Relaxed structures from a DFT study of Bi on W's site in free-standing monolayer 2H-WS2

They can include metastable forms and reference structures, such as a clean host or a free molecule. Learned potentials proposed many of the starting structures, and made any amorphous part.

A slab (BiS72W35, charge +2, net moment 1 μB), relaxed in r2SCAN+rVV10:
108
Lattice="19.0199 0 0 -9.5099 16.4717 0 0 0 19" pbc="T T F"
S 6.352 1.836 7.933
S 9.507 1.834 7.93
S 12.661 1.836 7.934
S -0.004 2.107 7.914
S 4.765 4.577 7.935
S 7.926 4.577 7.933
S 11.087 4.577 7.934
S 14.248 4.576 7.936
S -1.615 4.696 7.914
S 1.608 4.697 7.913
S -3.185 7.347 7.929
S 3.178 7.348 7.928
S 6.344 7.316 7.929
S 9.506 7.314 7.933
S 12.669 7.316 7.929
S -0.004 7.363 7.929
S -4.74 10.042 7.928
S 4.733 10.043 7.928
S 11.092 10.05 7.933
S -1.582 10.066 7.925
S 1.575 10.067 7.925
S 7.92 10.05 7.934
S -6.261 12.733 7.92
S 6.254 12.734 7.921
S -3.132 12.783 7.927
S -0.003 12.796 7.925
S 3.126 12.784 7.928
S -7.66 15.425 7.904
S 7.653 15.426 7.905
S -4.627 15.514 7.915
S -1.555 15.546 7.927
S 1.549 15.546 7.928
S 4.62 15.515 7.916
S 3.15 1.825 7.966
S 15.862 1.825 7.967
S 9.506 12.808 7.955
W 9.506 0.002 9.499
W 4.759 2.742 9.499
W 7.93 2.748 9.499
W 11.083 2.748 9.499
W 14.254 2.742 9.5
W -1.613 2.925 9.5
W 1.605 2.925 9.499
W 3.191 5.533 9.499
W 6.343 5.495 9.499
W 9.506 5.489 9.499
W 12.669 5.495 9.499
W 15.822 5.533 9.499
W -0.004 5.553 9.499
W 4.759 8.231 9.499
W 7.922 8.226 9.499
W 11.091 8.226 9.499
W 14.254 8.231 9.499
W -1.594 8.257 9.499
W 1.587 8.257 9.499
W -6.316 10.937 9.499
W 6.309 10.938 9.499
W -3.156 10.963 9.498
W -0.003 10.975 9.498
W 3.149 10.963 9.499
W 9.506 10.966 9.499
W -7.815 13.616 9.499
W 7.808 13.617 9.5
W -4.694 13.69 9.498
W -1.565 13.713 9.498
W 1.558 13.713 9.499
W 4.688 13.69 9.499
W -6.167 16.394 9.499
W 6.161 16.395 9.5
Bi 9.507 16.424 9.502
W -3.115 16.468 9.498
W 3.107 16.468 9.499
S 3.15 1.825 11.031
S 15.862 1.825 11.032
S 9.507 12.808 11.043
S 6.352 1.835 11.064
S 9.506 1.834 11.068
S 12.661 1.836 11.064
S -0.003 2.109 11.086
S 4.765 4.577 11.062
S 7.925 4.577 11.064
S 11.087 4.578 11.064
S 14.247 4.577 11.062
S -1.615 4.697 11.085
S 1.608 4.697 11.084
S -3.184 7.348 11.069
S 3.178 7.348 11.069
S 6.344 7.316 11.068
S 9.506 7.314 11.064
S 12.669 7.316 11.068
S -0.003 7.364 11.068
S -4.74 10.043 11.069
S 4.733 10.042 11.07
S 7.92 10.05 11.064
S 11.093 10.05 11.064
S -1.582 10.066 11.072
S 1.575 10.066 11.072
S -6.26 12.733 11.077
S 6.254 12.733 11.078
S -3.132 12.783 11.07
S -0.003 12.796 11.072
S 3.125 12.783 11.07
S -7.658 15.425 11.095
S 7.652 15.425 11.096
S -4.626 15.514 11.082
S -1.556 15.546 11.07
S 1.548 15.546 11.07
S 4.619 15.515 11.083

A slab (BiS72W35, charge +2, net moment 3 μB), relaxed in r2SCAN+rVV10:
108
Lattice="19.0199 0 0 -9.5099 16.4717 0 0 0 19" pbc="T T F"
S 6.355 1.836 7.934
S 9.513 1.835 7.931
S 12.671 1.836 7.934
S 0 2.097 7.903
S 4.771 4.58 7.934
S 7.932 4.576 7.935
S 11.093 4.576 7.935
S 14.255 4.58 7.934
S -1.605 4.681 7.917
S 1.611 4.677 7.917
S -3.177 7.342 7.931
S 3.183 7.341 7.932
S 6.349 7.315 7.931
S 9.513 7.313 7.935
S 12.677 7.315 7.931
S 0.004 7.359 7.933
S -4.737 10.044 7.931
S 4.744 10.044 7.931
S 7.929 10.049 7.934
S 11.097 10.049 7.934
S -1.576 10.067 7.929
S 1.583 10.067 7.929
S -6.256 12.736 7.917
S 6.265 12.738 7.916
S -3.131 12.789 7.933
S 0.003 12.802 7.929
S 3.138 12.788 7.932
S -7.684 15.417 7.899
S 7.694 15.423 7.904
S -4.648 15.521 7.917
S 4.653 15.521 7.917
S -1.557 15.551 7.931
S 1.563 15.551 7.931
S 3.171 1.826 7.959
S 15.857 1.826 7.96
S 9.514 12.812 7.958
W 9.513 0.006 9.5
W 7.936 2.745 9.5
W 11.09 2.745 9.5
W 4.773 2.752 9.5
W 14.254 2.751 9.5
W -1.618 2.899 9.5
W 1.625 2.895 9.5
W -3.187 5.526 9.5
W 0.004 5.545 9.5
W 3.192 5.524 9.5
W 6.349 5.494 9.5
W 9.512 5.489 9.5
W 12.677 5.494 9.5
W 4.765 8.23 9.5
W 7.926 8.226 9.5
W 11.1 8.225 9.5
W 14.261 8.23 9.5
W -1.585 8.254 9.5
W 1.592 8.253 9.5
W -6.314 10.943 9.5
W 6.322 10.945 9.5
W -3.151 10.965 9.5
W 0.003 10.979 9.5
W 3.158 10.966 9.5
W 9.513 10.962 9.5
W -7.807 13.615 9.5
W 7.815 13.616 9.5
W -4.702 13.695 9.5
W -1.562 13.718 9.5
W 1.569 13.717 9.5
W 4.709 13.695 9.5
W -6.185 16.425 9.5
W 6.19 16.422 9.5
Bi -9.499 16.465 9.5
W -3.125 16.468 9.5
W 3.131 16.468 9.5
S 3.171 1.826 11.042
S 15.857 1.826 11.04
S 9.514 12.812 11.042
S 6.355 1.836 11.066
S 9.513 1.834 11.07
S 12.671 1.836 11.066
S 0 2.096 11.096
S 4.771 4.58 11.066
S 7.933 4.576 11.066
S 11.093 4.576 11.065
S 14.255 4.58 11.066
S -1.605 4.681 11.083
S 1.611 4.677 11.084
S -3.177 7.342 11.069
S 3.183 7.341 11.069
S 6.349 7.315 11.069
S 9.513 7.313 11.065
S 12.677 7.315 11.07
S 0.004 7.359 11.068
S -4.737 10.044 11.069
S 4.744 10.044 11.069
S 7.929 10.049 11.066
S 11.097 10.049 11.066
S -1.576 10.067 11.071
S 1.583 10.067 11.071
S -6.256 12.736 11.083
S 6.265 12.738 11.083
S -3.131 12.789 11.068
S 0.003 12.802 11.071
S 3.139 12.788 11.067
S -7.684 15.417 11.101
S 7.694 15.423 11.096
S -4.648 15.521 11.083
S 4.653 15.521 11.083
S -1.557 15.551 11.069
S 1.563 15.551 11.069

A slab (BiS72W35, net moment 1 μB), relaxed in r2SCAN+rVV10:
108
Lattice="19.0199 0 0 -9.5099 16.4717 0 0 0 19" pbc="T T F"
S 6.347 1.833 7.94
S 9.507 1.833 7.938
S 12.667 1.833 7.939
S 0 2.112 7.912
S 4.761 4.578 7.942
S 7.925 4.575 7.94
S 11.089 4.575 7.94
S 14.254 4.578 7.941
S -1.611 4.691 7.924
S 1.607 4.695 7.924
S -3.181 7.349 7.934
S 6.341 7.315 7.939
S 9.507 7.313 7.938
S 12.673 7.316 7.938
S -0.003 7.368 7.934
S 3.176 7.35 7.934
S -4.739 10.046 7.932
S 4.733 10.046 7.932
S 7.918 10.049 7.94
S 11.096 10.049 7.94
S -1.581 10.069 7.933
S 1.575 10.069 7.933
S -6.273 12.742 7.932
S 6.267 12.74 7.931
S -3.135 12.784 7.933
S -0.003 12.799 7.931
S 3.129 12.785 7.932
S -7.662 15.429 7.897
S 7.655 15.425 7.894
S -4.633 15.516 7.924
S -1.556 15.545 7.933
S 1.551 15.545 7.932
S 4.629 15.516 7.923
S 3.15 1.822 7.974
S 15.863 1.823 7.971
S 9.507 12.793 7.953
W 9.507 -0.001 9.503
W 4.756 2.744 9.503
W 7.927 2.747 9.503
W 11.087 2.747 9.503
W 14.257 2.744 9.502
W -1.606 2.907 9.502
W 1.598 2.912 9.503
W -3.193 5.538 9.503
W 3.189 5.54 9.504
W 6.342 5.49 9.504
W 9.507 5.488 9.503
W 12.673 5.49 9.503
W -0.002 5.563 9.504
W 4.755 8.236 9.504
W 7.924 8.225 9.503
W 11.091 8.225 9.503
W 14.26 8.236 9.503
W -1.592 8.258 9.504
W 1.586 8.258 9.504
W -6.311 10.94 9.503
W 6.305 10.939 9.502
W -3.157 10.965 9.503
W -0.003 10.979 9.503
W 3.151 10.966 9.503
W 9.507 10.964 9.502
W -7.849 13.626 9.501
W 7.841 13.625 9.501
W -4.696 13.691 9.503
W -1.567 13.713 9.503
W 1.561 13.714 9.502
W 4.69 13.691 9.502
W -6.186 16.396 9.502
W 6.182 16.399 9.501
Bi 9.502 16.391 9.498
W -3.114 16.464 9.503
W 3.109 16.463 9.502
S 3.15 1.821 11.032
S 15.862 1.822 11.032
S 9.507 12.794 11.05
S 6.347 1.833 11.066
S 9.507 1.833 11.068
S 12.667 1.833 11.065
S 0 2.109 11.09
S 4.761 4.577 11.066
S 7.925 4.575 11.067
S 11.09 4.575 11.066
S 14.254 4.577 11.064
S -1.611 4.69 11.082
S 1.607 4.694 11.083
S -3.182 7.349 11.073
S 6.342 7.316 11.068
S 9.507 7.314 11.068
S 12.673 7.315 11.068
S -0.003 7.368 11.074
S 3.176 7.35 11.074
S -4.74 10.047 11.074
S 4.734 10.047 11.074
S 7.918 10.05 11.064
S 11.096 10.05 11.064
S -1.581 10.069 11.074
S 1.576 10.07 11.074
S -6.275 12.743 11.072
S 6.268 12.742 11.072
S -3.135 12.785 11.073
S -0.003 12.799 11.074
S 3.13 12.786 11.073
S -7.664 15.43 11.105
S 7.657 15.426 11.106
S -4.634 15.516 11.082
S -1.556 15.545 11.073
S 1.552 15.545 11.073
S 4.63 15.517 11.08

A slab (BiS72W35, net moment 3 μB), relaxed in r2SCAN+rVV10:
108
Lattice="19.0199 0 0 -9.5099 16.4717 0 0 0 19" pbc="T T F"
S 6.35 1.835 7.939
S 9.511 1.835 7.937
S 12.671 1.835 7.939
S 0.001 2.117 7.866
S 4.764 4.582 7.94
S 7.929 4.577 7.939
S 11.093 4.577 7.939
S 14.258 4.582 7.94
S -1.606 4.677 7.926
S 1.608 4.677 7.927
S -3.175 7.346 7.933
S 3.177 7.346 7.933
S 6.345 7.318 7.937
S 9.511 7.317 7.938
S 12.677 7.318 7.937
S 0.001 7.362 7.933
S -4.735 10.047 7.932
S 4.736 10.047 7.932
S -1.577 10.07 7.932
S 1.579 10.07 7.932
S 7.925 10.055 7.938
S 11.097 10.055 7.938
S -6.262 12.741 7.924
S 6.264 12.741 7.924
S -3.133 12.79 7.931
S 0.001 12.803 7.931
S 3.135 12.79 7.931
S -7.676 15.414 7.864
S 7.677 15.414 7.864
S -4.655 15.525 7.924
S -1.558 15.549 7.932
S 1.56 15.549 7.932
S 4.657 15.525 7.925
S 3.165 1.827 7.964
S 15.857 1.827 7.964
S 9.511 12.819 7.962
Bi 0.001 0 9.498
W 9.511 0.002 9.501
W 4.763 2.749 9.502
W 7.931 2.749 9.502
W 11.091 2.749 9.502
W 14.259 2.749 9.502
W -1.609 2.889 9.502
W 1.611 2.888 9.502
W -3.187 5.535 9.503
W 3.189 5.535 9.503
W 6.346 5.493 9.502
W 9.511 5.491 9.502
W 12.676 5.493 9.502
W 0.001 5.554 9.503
W -4.755 8.235 9.502
W 4.757 8.235 9.502
W 7.926 8.23 9.501
W 11.096 8.23 9.501
W -1.587 8.256 9.502
W 1.589 8.256 9.502
W -6.31 10.943 9.5
W 6.312 10.943 9.5
W -3.153 10.969 9.501
W 0.001 10.981 9.502
W 3.154 10.969 9.501
W 9.511 10.973 9.5
W -7.813 13.633 9.499
W 7.814 13.633 9.499
W -4.699 13.695 9.5
W -1.565 13.718 9.501
W 1.567 13.718 9.501
W 4.701 13.695 9.5
W -6.202 16.422 9.5
W 6.204 16.422 9.5
W -3.121 16.465 9.501
W 3.123 16.465 9.501
S 3.164 1.826 11.039
S 15.857 1.826 11.039
S 9.511 12.819 11.037
S 6.35 1.834 11.064
S 9.511 1.835 11.067
S 12.671 1.834 11.064
S 0.001 2.115 11.136
S 4.764 4.581 11.065
S 7.929 4.577 11.066
S 11.093 4.577 11.066
S 14.257 4.581 11.065
S -1.606 4.676 11.079
S 1.608 4.676 11.078
S -3.176 7.347 11.071
S 3.178 7.347 11.071
S 6.345 7.319 11.067
S 9.511 7.318 11.065
S 12.677 7.319 11.067
S 0.001 7.362 11.072
S -4.735 10.048 11.07
S 4.737 10.048 11.07
S -1.577 10.07 11.072
S 1.579 10.07 11.072
S 7.925 10.056 11.063
S 11.097 10.056 11.063
S -6.263 12.742 11.076
S 6.264 12.742 11.076
S -3.134 12.791 11.07
S 0.001 12.803 11.071
S 3.135 12.791 11.071
S -7.677 15.414 11.134
S 7.679 15.413 11.135
S -4.656 15.525 11.076
S -1.559 15.549 11.07
S 1.56 15.549 11.07
S 4.657 15.525 11.077

A slab (BiS72W35, charge +1), relaxed in r2SCAN+rVV10:
108
Lattice="19.0199 0 0 -9.5099 16.4717 0 0 0 19" pbc="T T F"
S 6.348 1.834 7.937
S 9.507 1.833 7.936
S 12.666 1.834 7.938
S -0.001 2.122 7.911
S 4.763 4.574 7.939
S 7.925 4.576 7.938
S 11.089 4.576 7.939
S 14.251 4.574 7.94
S -1.613 4.702 7.916
S 1.607 4.705 7.914
S 6.343 7.316 7.935
S 9.507 7.312 7.936
S 12.67 7.316 7.936
S -3.185 7.35 7.933
S -0.004 7.37 7.932
S 3.178 7.351 7.932
S -4.741 10.046 7.931
S 4.734 10.046 7.93
S 7.917 10.047 7.938
S 11.096 10.047 7.939
S -1.583 10.069 7.931
S 1.576 10.07 7.931
S -6.277 12.742 7.933
S 6.27 12.741 7.933
S -3.134 12.783 7.931
S -0.003 12.797 7.93
S 3.128 12.783 7.931
S 9.507 12.784 7.947
S -7.653 15.434 7.897
S 7.647 15.433 7.898
S -4.624 15.512 7.918
S -1.555 15.544 7.932
S 1.549 15.544 7.933
S 4.618 15.512 7.92
S 3.135 1.824 7.973
S 15.877 1.825 7.973
W 9.507 0 9.503
W 4.755 2.74 9.5
W 7.927 2.747 9.502
W 11.086 2.747 9.502
W 14.258 2.739 9.502
W -1.602 2.932 9.5
W 1.595 2.935 9.499
W -3.196 5.536 9.501
W 3.19 5.537 9.501
W 6.341 5.492 9.502
W 9.507 5.488 9.502
W 12.672 5.492 9.502
W -0.003 5.562 9.501
W 4.758 8.235 9.502
W 7.924 8.224 9.502
W 11.089 8.224 9.503
W 14.256 8.235 9.502
W -1.594 8.259 9.502
W 1.587 8.259 9.502
W -6.313 10.938 9.502
W 6.306 10.938 9.502
W -3.159 10.964 9.503
W -0.004 10.977 9.503
W 3.152 10.965 9.503
W 9.506 10.958 9.502
W -7.859 13.623 9.501
W 7.852 13.624 9.501
W -4.694 13.691 9.502
W -1.567 13.712 9.503
W 1.56 13.712 9.503
W 4.687 13.69 9.502
W -6.174 16.382 9.5
W 6.17 16.384 9.501
Bi 9.505 16.359 9.499
W -3.115 16.467 9.502
W 3.108 16.467 9.502
S 3.135 1.824 11.026
S 15.878 1.825 11.028
S 6.346 1.834 11.066
S 9.507 1.833 11.069
S 12.667 1.834 11.067
S -0.001 2.121 11.088
S 4.762 4.574 11.062
S 7.924 4.576 11.066
S 11.089 4.576 11.067
S 14.252 4.573 11.063
S -1.612 4.701 11.086
S 1.606 4.703 11.086
S -3.185 7.349 11.072
S 3.178 7.35 11.071
S 6.343 7.315 11.069
S 9.507 7.312 11.069
S 12.67 7.315 11.069
S -0.003 7.369 11.071
S -4.741 10.046 11.074
S 4.734 10.046 11.074
S 7.917 10.047 11.066
S 11.096 10.047 11.066
S -1.583 10.069 11.074
S 1.576 10.069 11.074
S -6.278 12.743 11.07
S 6.271 12.742 11.07
S -3.135 12.783 11.074
S -0.003 12.797 11.075
S 3.128 12.783 11.074
S 9.507 12.784 11.055
S -7.654 15.435 11.103
S 7.648 15.434 11.103
S -4.626 15.513 11.084
S -1.556 15.545 11.073
S 1.55 15.545 11.073
S 4.62 15.513 11.084

A slab (BiS72W35, charge +1, net moment 2 μB), relaxed in r2SCAN+rVV10:
108
Lattice="19.0199 0 0 -9.5099 16.4717 0 0 0 19" pbc="T T F"
S 6.349 1.835 7.938
S 9.507 1.835 7.935
S 12.664 1.835 7.939
S -0.003 2.114 7.908
S 4.763 4.581 7.938
S 7.926 4.576 7.937
S 11.088 4.576 7.938
S 14.25 4.58 7.939
S -1.615 4.691 7.923
S 1.609 4.691 7.923
S -3.182 7.348 7.932
S 3.176 7.348 7.932
S 6.342 7.315 7.936
S 9.507 7.314 7.938
S 12.671 7.315 7.936
S -0.003 7.365 7.932
S -4.737 10.041 7.931
S 4.731 10.041 7.932
S 7.921 10.05 7.938
S 11.092 10.05 7.938
S -1.58 10.067 7.93
S 1.574 10.068 7.93
S -6.255 12.727 7.921
S 6.249 12.728 7.922
S -3.132 12.785 7.931
S -0.003 12.8 7.93
S 3.127 12.785 7.931
S -7.675 15.411 7.903
S 7.668 15.411 7.904
S -4.641 15.518 7.921
S -1.557 15.547 7.93
S 1.552 15.547 7.931
S 4.634 15.518 7.922
S 3.161 1.824 7.966
S 15.853 1.824 7.967
S 9.506 12.815 7.963
W 9.507 0.001 9.501
W 4.76 2.747 9.501
W 7.928 2.747 9.502
W 11.085 2.747 9.502
W 14.253 2.748 9.502
W -1.615 2.907 9.502
W 1.608 2.907 9.501
W -3.196 5.537 9.503
W 3.19 5.537 9.502
W 6.344 5.492 9.502
W 9.507 5.488 9.502
W 12.67 5.492 9.503
W -0.003 5.558 9.503
W 4.755 8.232 9.502
W 7.922 8.226 9.502
W 11.091 8.226 9.502
W 14.258 8.232 9.502
W -1.592 8.256 9.503
W 1.586 8.256 9.503
W -6.312 10.935 9.501
W 6.306 10.935 9.501
W -3.155 10.964 9.501
W -0.003 10.979 9.502
W 3.149 10.964 9.502
W 9.507 10.969 9.501
W -7.801 13.618 9.5
W 7.795 13.618 9.501
W -4.697 13.689 9.5
W -1.566 13.716 9.501
W 1.56 13.716 9.502
W 4.691 13.689 9.501
W -6.186 16.41 9.5
W 6.179 16.41 9.501
W -3.118 16.465 9.501
W 3.112 16.465 9.502
Bi 9.507 16.462 9.5
S 3.161 1.823 11.036
S 15.853 1.823 11.037
S 9.507 12.816 11.037
S 6.349 1.834 11.065
S 9.506 1.834 11.068
S 12.664 1.834 11.066
S -0.003 2.112 11.094
S 4.763 4.58 11.065
S 7.926 4.575 11.067
S 11.087 4.576 11.067
S 14.25 4.58 11.066
S -1.615 4.69 11.082
S 1.609 4.69 11.082
S -3.182 7.348 11.073
S 3.176 7.348 11.073
S 6.342 7.315 11.069
S 9.507 7.314 11.067
S 12.671 7.315 11.069
S -0.003 7.365 11.073
S -4.738 10.042 11.072
S 4.731 10.042 11.072
S -1.581 10.068 11.074
S 1.574 10.068 11.074
S 7.921 10.051 11.065
S 11.092 10.051 11.064
S -6.256 12.728 11.08
S 6.249 12.728 11.081
S -3.133 12.786 11.071
S -0.003 12.8 11.073
S 3.127 12.786 11.072
S -7.675 15.411 11.096
S 7.67 15.411 11.097
S -4.641 15.518 11.08
S -1.558 15.547 11.072
S 1.551 15.547 11.072
S 4.635 15.518 11.081

A slab (BiS72W35, charge +1, net moment 2 μB), relaxed in HSE06:
108
Lattice="18.9535 0 0 -9.4768 16.4142 0 0 0 19" pbc="T T F"
S 6.331 1.83 7.942
S 9.477 1.829 7.939
S 12.622 1.83 7.942
S -0.002 2.115 7.913
S 4.75 4.567 7.942
S 7.902 4.561 7.941
S 11.052 4.562 7.941
S 14.203 4.567 7.942
S -1.606 4.679 7.926
S 1.606 4.677 7.926
S -3.168 7.325 7.935
S 0 7.341 7.936
S 3.168 7.324 7.935
S 6.323 7.291 7.94
S 9.477 7.289 7.941
S 12.63 7.292 7.939
S -4.717 10.008 7.935
S -1.571 10.034 7.934
S 1.572 10.034 7.934
S 4.717 10.008 7.935
S 7.896 10.015 7.942
S 11.057 10.016 7.942
S -6.228 12.684 7.925
S -3.118 12.742 7.934
S 3.119 12.742 7.935
S 6.229 12.684 7.925
S 0 12.757 7.933
S -7.641 15.355 7.91
S 7.643 15.358 7.912
S -4.621 15.465 7.925
S -1.549 15.494 7.934
S 1.549 15.494 7.934
S 4.62 15.465 7.925
S 3.155 1.821 7.971
S 15.799 1.821 7.971
S 9.477 12.771 7.97
W 9.476 0.002 9.5
W 4.749 2.741 9.501
W 7.904 2.739 9.501
W 11.049 2.74 9.501
W 14.205 2.741 9.501
W -1.605 2.903 9.501
W 1.606 2.901 9.501
W -3.182 5.521 9.501
W 0 5.542 9.501
W 3.182 5.52 9.501
W 6.325 5.474 9.501
W 9.477 5.471 9.501
W 12.628 5.474 9.501
W -1.583 8.229 9.501
W 1.583 8.229 9.501
W 4.741 8.205 9.501
W 7.898 8.198 9.501
W 11.056 8.198 9.501
W 14.212 8.205 9.501
W -6.286 10.898 9.501
W -3.141 10.928 9.5
W 0 10.942 9.501
W 3.141 10.927 9.501
W 6.287 10.898 9.501
W 9.477 10.93 9.501
W -7.766 13.571 9.5
W -4.677 13.642 9.5
W 4.677 13.642 9.5
W 7.767 13.572 9.5
W -1.558 13.669 9.5
W 1.558 13.669 9.5
Bi -9.474 16.41 9.499
W -6.159 16.354 9.501
W -3.104 16.408 9.5
W 3.103 16.409 9.5
W 6.159 16.352 9.5
S 3.155 1.82 11.031
S 15.799 1.82 11.03
S 9.477 12.771 11.031
S 6.331 1.829 11.06
S 9.477 1.829 11.063
S 12.622 1.829 11.059
S -0.002 2.113 11.088
S 4.75 4.566 11.06
S 7.902 4.561 11.061
S 11.052 4.561 11.061
S 14.203 4.567 11.06
S -1.606 4.679 11.077
S 1.606 4.677 11.077
S -3.168 7.325 11.067
S 0 7.341 11.067
S 3.168 7.324 11.067
S 6.323 7.291 11.063
S 9.477 7.29 11.061
S 12.63 7.292 11.063
S -4.717 10.009 11.067
S -1.572 10.035 11.068
S 1.572 10.035 11.068
S 4.717 10.008 11.067
S 7.896 10.016 11.06
S 11.057 10.016 11.06
S -6.228 12.684 11.076
S -3.118 12.743 11.066
S 3.118 12.743 11.066
S 6.229 12.684 11.076
S 0 12.757 11.067
S -7.642 15.356 11.09
S 7.644 15.358 11.088
S -4.621 15.465 11.076
S -1.549 15.494 11.066
S 1.549 15.494 11.066
S 4.62 15.465 11.076

A slab (BiS72W35, net moment 1 μB), relaxed in HSE06:
108
Lattice="18.9535 0 0 -9.4768 16.4142 0 0 0 19" pbc="T T F"
S 6.328 1.829 7.943
S 9.476 1.829 7.941
S 12.625 1.829 7.942
S 0 2.106 7.922
S 4.746 4.564 7.944
S 7.9 4.561 7.942
S 11.053 4.561 7.942
S 14.207 4.564 7.943
S -1.603 4.681 7.925
S 1.603 4.681 7.925
S -3.168 7.327 7.936
S 0 7.346 7.935
S 3.168 7.327 7.936
S 6.321 7.292 7.941
S 9.476 7.289 7.941
S 12.631 7.292 7.941
S -4.72 10.014 7.934
S -1.573 10.036 7.935
S 1.573 10.037 7.935
S 4.72 10.014 7.934
S 7.892 10.014 7.943
S 11.061 10.014 7.943
S -6.25 12.699 7.935
S -3.122 12.742 7.935
S 3.121 12.742 7.935
S 6.25 12.699 7.935
S 0 12.756 7.934
S -7.623 15.374 7.899
S 7.624 15.375 7.9
S -4.611 15.462 7.926
S -1.547 15.492 7.935
S 1.547 15.492 7.935
S 4.611 15.462 7.926
S 3.143 1.816 7.977
S 15.81 1.816 7.977
S 9.477 12.746 7.955
W 9.477 0 9.501
W 4.744 2.737 9.501
W 7.902 2.739 9.501
W 11.051 2.74 9.501
W 14.209 2.737 9.5
W -1.595 2.904 9.5
W 1.593 2.905 9.5
W -3.18 5.523 9.501
W 0 5.548 9.501
W 3.18 5.523 9.501
W 6.322 5.473 9.501
W 9.476 5.471 9.501
W 12.631 5.473 9.501
W -4.741 8.21 9.501
W -1.583 8.232 9.501
W 1.583 8.232 9.501
W 4.74 8.21 9.501
W 7.898 8.197 9.501
W 11.054 8.197 9.501
W -6.286 10.903 9.501
W -3.143 10.929 9.501
W 0 10.943 9.501
W 3.143 10.929 9.501
W 6.285 10.904 9.501
W 9.476 10.925 9.501
W -7.821 13.577 9.5
W -4.676 13.644 9.5
W 4.676 13.645 9.5
W 7.821 13.577 9.5
W -1.559 13.667 9.501
W 1.559 13.667 9.501
W -6.159 16.337 9.5
W 6.159 16.338 9.5
Bi 9.478 16.318 9.5
W -3.099 16.408 9.501
W 3.098 16.408 9.501
S 3.143 1.816 11.023
S 15.81 1.816 11.023
S 9.477 12.746 11.045
S 6.328 1.828 11.059
S 9.477 1.829 11.061
S 12.625 1.829 11.059
S 0 2.106 11.078
S 4.746 4.564 11.058
S 7.9 4.561 11.06
S 11.053 4.561 11.06
S 14.207 4.564 11.058
S -1.603 4.681 11.076
S 1.603 4.681 11.076
S -3.168 7.327 11.066
S 0 7.345 11.067
S 3.168 7.327 11.066
S 6.321 7.292 11.061
S 9.476 7.289 11.061
S 12.631 7.292 11.061
S -4.72 10.014 11.067
S -1.573 10.037 11.067
S 1.573 10.037 11.067
S 4.72 10.014 11.067
S 7.892 10.015 11.058
S 11.061 10.015 11.058
S -6.251 12.699 11.066
S -3.122 12.742 11.067
S 3.122 12.742 11.067
S 6.25 12.7 11.066
S 0 12.756 11.068
S -7.624 15.374 11.101
S 7.625 15.375 11.1
S -4.612 15.462 11.075
S -1.547 15.492 11.067
S 1.547 15.492 11.067
S 4.612 15.462 11.075

A slab (BiS72W35, net moment 3 μB), relaxed in HSE06:
108
Lattice="18.9535 0 0 -9.4768 16.4142 0 0 0 19" pbc="T T F"
S 6.328 1.828 7.943
S 9.477 1.828 7.941
S 12.625 1.828 7.943
S 0 2.116 7.871
S 4.747 4.566 7.944
S 7.9 4.561 7.943
S 11.053 4.561 7.943
S 14.207 4.566 7.944
S -1.601 4.662 7.931
S 1.601 4.662 7.932
S -3.165 7.321 7.938
S 0 7.336 7.937
S 3.165 7.321 7.938
S 6.321 7.292 7.941
S 9.477 7.291 7.942
S 12.632 7.292 7.941
S -4.719 10.012 7.936
S -1.572 10.034 7.936
S 1.572 10.034 7.936
S 4.718 10.011 7.936
S 7.895 10.019 7.942
S 11.058 10.019 7.942
S -6.24 12.696 7.928
S -3.123 12.745 7.935
S 3.122 12.745 7.935
S 6.239 12.695 7.928
S 0 12.758 7.935
S -7.645 15.357 7.869
S 7.644 15.356 7.868
S -4.639 15.47 7.928
S -1.554 15.494 7.936
S 1.553 15.494 7.936
S 4.638 15.47 7.929
S 3.154 1.822 7.97
S 15.8 1.821 7.971
S 9.476 12.772 7.968
Bi -0.001 0 9.498
W 9.476 0.001 9.501
W 4.747 2.74 9.502
W 7.902 2.739 9.501
W 11.051 2.739 9.501
W 14.207 2.74 9.502
W -1.604 2.881 9.502
W 1.604 2.88 9.502
W -3.177 5.516 9.503
W 0 5.536 9.503
W 3.177 5.516 9.503
W 6.323 5.474 9.502
W 9.477 5.471 9.502
W 12.63 5.474 9.502
W -4.74 8.207 9.501
W -1.582 8.228 9.502
W 1.582 8.227 9.502
W 4.739 8.206 9.502
W 7.898 8.2 9.501
W 11.056 8.201 9.501
W -6.288 10.904 9.5
W -3.143 10.93 9.5
W 0 10.942 9.501
W 3.142 10.93 9.501
W 6.288 10.903 9.5
W 9.476 10.933 9.499
W -7.785 13.585 9.499
W -4.683 13.646 9.499
W 4.682 13.646 9.5
W 7.783 13.584 9.499
W -1.561 13.67 9.5
W 1.56 13.67 9.5
W -6.18 16.363 9.5
W -3.111 16.407 9.5
W 3.11 16.407 9.5
W 6.179 16.362 9.5
S 3.154 1.82 11.033
S 15.8 1.819 11.032
S 9.476 12.773 11.03
S 6.328 1.827 11.059
S 9.477 1.828 11.061
S 12.625 1.827 11.059
S 0 2.113 11.132
S 4.747 4.566 11.06
S 7.901 4.561 11.061
S 11.053 4.561 11.061
S 14.206 4.566 11.06
S -1.601 4.661 11.074
S 1.601 4.661 11.074
S -3.166 7.322 11.067
S 0 7.337 11.068
S 3.165 7.321 11.067
S 6.322 7.293 11.061
S 9.477 7.292 11.06
S 12.631 7.293 11.061
S -4.719 10.013 11.065
S -1.573 10.035 11.067
S 1.572 10.035 11.067
S 4.719 10.012 11.065
S 7.896 10.02 11.058
S 11.057 10.02 11.058
S -6.241 12.697 11.071
S -3.124 12.746 11.065
S 3.122 12.745 11.065
S 6.24 12.696 11.071
S -0.001 12.758 11.066
S -7.647 15.357 11.129
S 7.646 15.356 11.129
S -4.64 15.469 11.071
S -1.554 15.494 11.065
S 1.553 15.494 11.065
S 4.639 15.469 11.071
